Relaxed surfaces of Sc2GeN (P63/mmc)

Miller indices refer to the conventional cell with roughly a = 3.2 Å, c = 13.7 Å. A slab's termination, or an adsorbate's site, needn't be the most stable one. Unless it was free, the lattice is the bulk crystal's, which may come from another functional.

A (10-10) slab (6 Ge, 6 N and 12 Sc atoms), relaxed in RPBE:
24
Lattice="3.2678 0 0 0 13.7524 0 0 0 24.3333" pbc="T T F"
Ge 1.634 3.438 7.763
Sc 0 1.194 8.477
Sc 0 5.682 8.477
N 1.634 0.047 9.347
N 1.634 6.829 9.347
Ge 0 3.438 10.198
Sc 0 8.085 10.27
Sc 0 12.543 10.27
Ge 1.634 10.314 11.06
Sc 1.634 1.258 11.263
Sc 1.634 5.618 11.263
N 0 0 12.167
N 0 6.876 12.167
Sc 1.634 8.135 13.071
Sc 1.634 12.494 13.071
Ge 1.634 3.438 13.274
Sc 0 1.209 14.063
Sc 0 5.667 14.063
Ge 0 10.314 14.136
N 1.634 6.923 14.986
N 1.634 13.705 14.986
Sc 0 8.07 15.856
Sc 0 12.558 15.856
Ge 1.634 10.314 16.57

A (10-10) slab with N added as an adsorbate (12 Ge, 13 N and 24 Sc atoms), relaxed in RPBE with the first 32 atoms held:
49
Lattice="6.5356 0 0 0 13.7524 0 0 0 24.3333" pbc="T T F"
Ge 1.634 3.438 6.513
Ge 4.902 3.438 6.513
Sc 0 1.194 7.227
Sc 3.268 1.194 7.227
Sc 0 5.682 7.227
Sc 3.268 5.682 7.227
N 1.634 0.047 8.097
N 4.902 0.047 8.097
N 1.634 6.829 8.097
N 4.902 6.829 8.097
Ge 0 3.438 8.948
Ge 3.268 3.438 8.948
Sc 0 8.085 9.02
Sc 3.268 8.085 9.02
Sc 0 12.543 9.02
Sc 3.268 12.543 9.02
Ge 1.634 10.314 9.81
Ge 4.902 10.314 9.81
Sc 1.634 1.258 10.013
Sc 4.902 1.258 10.013
Sc 1.634 5.618 10.013
Sc 4.902 5.618 10.013
N 0 0 10.917
N 3.268 0 10.917
N 0 6.876 10.917
N 3.268 6.876 10.917
Sc 1.634 8.135 11.821
Sc 4.902 8.135 11.821
Sc 1.634 12.494 11.821
Sc 4.902 12.494 11.821
Ge 1.634 3.438 12.024
Ge 4.902 3.438 12.024
Sc 0 1.21 12.811
Sc 3.268 1.21 12.811
Sc 3.279 5.684 12.833
Sc 6.524 5.684 12.833
Ge 0.092 10.314 12.919
Ge 3.176 10.314 12.919
N 1.634 6.905 13.633
N 4.902 6.864 13.706
N 1.634 13.715 13.735
N 4.902 13.729 13.739
Sc 3.285 12.576 14.586
Sc 6.519 12.576 14.586
Sc 0.085 8.075 14.721
Sc 3.182 8.075 14.721
Ge 4.902 10.35 15.211
Ge 1.634 10.458 15.567
N 1.634 8.656 15.96

A (10-10) slab with N added as an adsorbate (12 Ge, 13 N and 24 Sc atoms), relaxed in RPBE with the first 32 atoms held:
49
Lattice="6.5356 0 0 0 13.7524 0 0 0 24.3333" pbc="T T F"
Ge 1.634 3.438 6.513
Ge 4.902 3.438 6.513
Sc 0 1.194 7.227
Sc 3.268 1.194 7.227
Sc 0 5.682 7.227
Sc 3.268 5.682 7.227
N 1.634 0.047 8.097
N 4.902 0.047 8.097
N 1.634 6.829 8.097
N 4.902 6.829 8.097
Ge 0 3.438 8.948
Ge 3.268 3.438 8.948
Sc 0 8.085 9.02
Sc 3.268 8.085 9.02
Sc 0 12.543 9.02
Sc 3.268 12.543 9.02
Ge 1.634 10.314 9.81
Ge 4.902 10.314 9.81
Sc 1.634 1.258 10.013
Sc 4.902 1.258 10.013
Sc 1.634 5.618 10.013
Sc 4.902 5.618 10.013
N 0 0 10.917
N 3.268 0 10.917
N 0 6.876 10.917
N 3.268 6.876 10.917
Sc 1.634 8.135 11.821
Sc 4.902 8.135 11.821
Sc 1.634 12.494 11.821
Sc 4.902 12.494 11.821
Ge 1.634 3.438 12.024
Ge 4.902 3.438 12.024
Ge 3.268 10.314 12.559
Sc 3.268 1.135 12.853
Sc 0 1.305 12.884
Sc 0 5.571 12.884
Sc 3.268 5.741 12.853
Ge 0 10.314 13.059
N 0 3.438 13.245
N 1.66 6.97 13.746
N 4.875 6.97 13.746
N 1.66 13.659 13.746
N 4.875 13.659 13.746
Sc 3.268 8.242 14.572
Sc 3.268 12.387 14.572
Sc 0 8.018 14.653
Sc 0 12.611 14.653
Ge 1.436 10.314 15.471
Ge 5.099 10.314 15.471
